Relaxed surfaces of Y3FeO6 (Cmc21)

Miller indices refer to the conventional cell with roughly a = 8.8 Å, b = 11.1 Å, c = 5.4 Å. A slab's termination, or an adsorbate's site, needn't be the most stable one. Unless it was free, the lattice is the bulk crystal's, which may come from another functional.

A (110) slab with H added as an adsorbate (4 Fe, 1 H, 24 O and 12 Y atoms, net moment 19 μB), relaxed in r2SCAN with the first 30 atoms held:
41
Lattice="5.4281 0 0 0 7.0885 0 0 0 28.5789" pbc="T T F"
O 2.026 5.568 6.592
O 1.91 1.651 6.849
Y 2.815 3.567 6.884
Fe 2.774 0.064 7.329
O 4.588 0.214 7.668
O 4.487 3.566 8.174
Y 0.337 5.49 8.245
O 1.723 3.754 8.69
Y 0.507 1.812 8.816
O 1.826 6.981 9.032
O 4.565 5.673 10.125
Y 3.249 3.643 10.292
O 4.479 1.727 10.581
O 1.765 2.012 10.809
Y 2.997 0.151 10.978
O 1.979 5.216 11.546
Fe 0.12 5.421 11.71
O 4.565 3.932 12.308
Y 0.283 1.976 12.434
O 4.702 6.748 12.768
O 1.988 0.34 13.311
Y 2.997 5.112 13.645
O 1.85 3.156 13.771
Fe 2.834 1.668 14.369
O 4.693 1.873 14.533
Y 0.283 6.938 15.101
O 4.479 5.076 15.27
O 1.765 5.362 15.498
Y 0.535 3.446 15.787
O 1.85 1.416 15.954
O 4.586 0.161 17.057
Y 3.234 5.254 17.267
O 4.466 3.291 17.426
Y 3.033 1.621 17.826
O 1.756 3.538 17.873
Fe 0.308 6.692 18.452
O 2.106 6.83 18.467
Y 0.088 3.54 19.237
O 4.663 5.42 19.277
O 3.996 2.053 19.937
H 4.011 1.246 20.456

A (110) slab with H added as an adsorbate (4 Fe, 1 H, 24 O and 12 Y atoms, net moment 19 μB), relaxed in r2SCAN with the first 30 atoms held:
41
Lattice="5.4281 0 0 0 7.0885 0 0 0 28.5789" pbc="T T F"
O 2.026 5.568 6.592
O 1.91 1.651 6.849
Y 2.815 3.567 6.884
Fe 2.774 0.064 7.329
O 4.588 0.214 7.668
O 4.487 3.566 8.174
Y 0.337 5.49 8.245
O 1.723 3.754 8.69
Y 0.507 1.812 8.816
O 1.826 6.981 9.032
O 4.565 5.673 10.125
Y 3.249 3.643 10.292
O 4.479 1.727 10.581
O 1.765 2.012 10.809
Y 2.997 0.151 10.978
O 1.979 5.216 11.546
Fe 0.12 5.421 11.71
O 4.565 3.932 12.308
Y 0.283 1.976 12.434
O 4.702 6.748 12.768
O 1.988 0.34 13.311
Y 2.997 5.112 13.645
O 1.85 3.156 13.771
Fe 2.834 1.668 14.369
O 4.693 1.873 14.533
Y 0.283 6.938 15.101
O 4.479 5.076 15.27
O 1.765 5.362 15.498
Y 0.535 3.446 15.787
O 1.85 1.416 15.954
O 4.519 0.116 17.031
Y 3.267 5.275 17.203
O 4.445 3.361 17.371
Y 3.104 1.66 17.785
O 1.755 3.557 17.886
O 1.901 6.886 18.627
Fe 5.226 7.06 19.041
Y 0.072 3.565 19.215
O 4.419 5.384 19.314
H 2.368 6.611 19.429
O 4.575 1.673 19.591

A (110) slab (4 Fe, 24 O and 12 Y atoms, net moment 20 μB), relaxed in r2SCAN with the first 30 atoms held:
40
Lattice="5.4281 0 0 0 7.0885 0 0 0 28.5789" pbc="T T F"
O 2.026 5.568 6.592
O 1.91 1.651 6.849
Y 2.815 3.567 6.884
Fe 2.774 0.064 7.329
O 4.588 0.214 7.668
O 4.487 3.566 8.174
Y 0.337 5.49 8.245
O 1.723 3.754 8.69
Y 0.507 1.812 8.816
O 1.826 6.981 9.032
O 4.565 5.673 10.125
Y 3.249 3.643 10.292
O 4.479 1.727 10.581
O 1.765 2.012 10.809
Y 2.997 0.151 10.978
O 1.979 5.216 11.546
Fe 0.12 5.421 11.71
O 4.565 3.932 12.308
Y 0.283 1.976 12.434
O 4.702 6.748 12.768
O 1.988 0.34 13.311
Y 2.997 5.112 13.645
O 1.85 3.156 13.771
Fe 2.834 1.668 14.369
O 4.693 1.873 14.533
Y 0.283 6.938 15.101
O 4.479 5.076 15.27
O 1.765 5.362 15.498
Y 0.535 3.446 15.787
O 1.85 1.416 15.954
O 4.533 0.11 17.046
Y 3.218 5.279 17.261
O 4.432 3.338 17.388
Y 3.046 1.601 17.837
O 1.766 3.529 17.904
O 1.868 6.877 18.411
Fe 0.054 7.032 18.746
Y 0.095 3.53 19.195
O 4.617 5.446 19.228
O 4.738 1.528 19.486

A (110) slab (4 Fe, 24 O and 12 Y atoms, net moment 20 μB), relaxed in HSE06+D4 with the first 30 atoms held:
40
Lattice="5.4281 0 0 0 7.0885 0 0 0 28.5789" pbc="T T F"
O 2.026 5.568 6.592
O 1.91 1.651 6.849
Y 2.815 3.567 6.884
Fe 2.774 0.064 7.329
O 4.588 0.214 7.668
O 4.487 3.566 8.174
Y 0.337 5.49 8.245
O 1.723 3.754 8.69
Y 0.507 1.812 8.816
O 1.826 6.981 9.032
O 4.565 5.673 10.125
Y 3.249 3.643 10.292
O 4.479 1.727 10.581
O 1.765 2.012 10.809
Y 2.997 0.151 10.978
O 1.979 5.216 11.546
Fe 0.12 5.421 11.71
O 4.565 3.932 12.308
Y 0.283 1.976 12.434
O 4.702 6.748 12.768
O 1.988 0.34 13.311
Y 2.997 5.112 13.645
O 1.85 3.156 13.771
Fe 2.834 1.668 14.369
O 4.693 1.873 14.533
Y 0.283 6.938 15.101
O 4.479 5.076 15.27
O 1.765 5.362 15.498
Y 0.535 3.446 15.787
O 1.85 1.416 15.954
O 4.541 0.098 17.037
Y 3.22 5.272 17.237
O 4.436 3.336 17.367
Y 3.066 1.601 17.8
O 1.775 3.519 17.879
O 1.883 6.889 18.395
Fe 0.075 7.017 18.752
Y 0.107 3.513 19.16
O 4.648 5.424 19.211
O 4.755 1.524 19.458

A (110) slab with H added as an adsorbate (4 Fe, 1 H, 24 O and 12 Y atoms, net moment 19 μB), relaxed in HSE06+D4 with the first 30 atoms held:
41
Lattice="5.4281 0 0 0 7.0885 0 0 0 28.5789" pbc="T T F"
O 2.026 5.568 6.592
O 1.91 1.651 6.849
Y 2.815 3.567 6.884
Fe 2.774 0.064 7.329
O 4.588 0.214 7.668
O 4.487 3.566 8.174
Y 0.337 5.49 8.245
O 1.723 3.754 8.69
Y 0.507 1.812 8.816
O 1.826 6.981 9.032
O 4.565 5.673 10.125
Y 3.249 3.643 10.292
O 4.479 1.727 10.581
O 1.765 2.012 10.809
Y 2.997 0.151 10.978
O 1.979 5.216 11.546
Fe 0.12 5.421 11.71
O 4.565 3.932 12.308
Y 0.283 1.976 12.434
O 4.702 6.748 12.768
O 1.988 0.34 13.311
Y 2.997 5.112 13.645
O 1.85 3.156 13.771
Fe 2.834 1.668 14.369
O 4.693 1.873 14.533
Y 0.283 6.938 15.101
O 4.479 5.076 15.27
O 1.765 5.362 15.498
Y 0.535 3.446 15.787
O 1.85 1.416 15.954
O 4.493 0.114 16.996
Y 3.275 5.266 17.181
O 4.442 3.35 17.338
Y 3.11 1.663 17.764
O 1.755 3.553 17.859
O 1.933 6.902 18.629
Fe 5.271 7.048 18.979
Y 0.071 3.549 19.172
O 4.441 5.362 19.256
H 2.412 6.617 19.415
O 4.581 1.672 19.537

A (110) slab with H added as an adsorbate (4 Fe, 1 H, 24 O and 12 Y atoms, net moment 19 μB), relaxed in HSE06+D4 with the first 30 atoms held:
41
Lattice="5.4281 0 0 0 7.0885 0 0 0 28.5789" pbc="T T F"
O 2.026 5.568 6.592
O 1.91 1.651 6.849
Y 2.815 3.567 6.884
Fe 2.774 0.064 7.329
O 4.588 0.214 7.668
O 4.487 3.566 8.174
Y 0.337 5.49 8.245
O 1.723 3.754 8.69
Y 0.507 1.812 8.816
O 1.826 6.981 9.032
O 4.565 5.673 10.125
Y 3.249 3.643 10.292
O 4.479 1.727 10.581
O 1.765 2.012 10.809
Y 2.997 0.151 10.978
O 1.979 5.216 11.546
Fe 0.12 5.421 11.71
O 4.565 3.932 12.308
Y 0.283 1.976 12.434
O 4.702 6.748 12.768
O 1.988 0.34 13.311
Y 2.997 5.112 13.645
O 1.85 3.156 13.771
Fe 2.834 1.668 14.369
O 4.693 1.873 14.533
Y 0.283 6.938 15.101
O 4.479 5.076 15.27
O 1.765 5.362 15.498
Y 0.535 3.446 15.787
O 1.85 1.416 15.954
O 4.584 0.154 17.028
Y 3.236 5.256 17.249
O 4.467 3.29 17.401
Y 3.049 1.611 17.789
O 1.76 3.53 17.861
Fe 0.31 6.68 18.435
O 2.117 6.843 18.429
Y 0.091 3.535 19.197
O 4.663 5.394 19.253
O 4.091 1.98 19.878
H 4.079 1.185 20.41
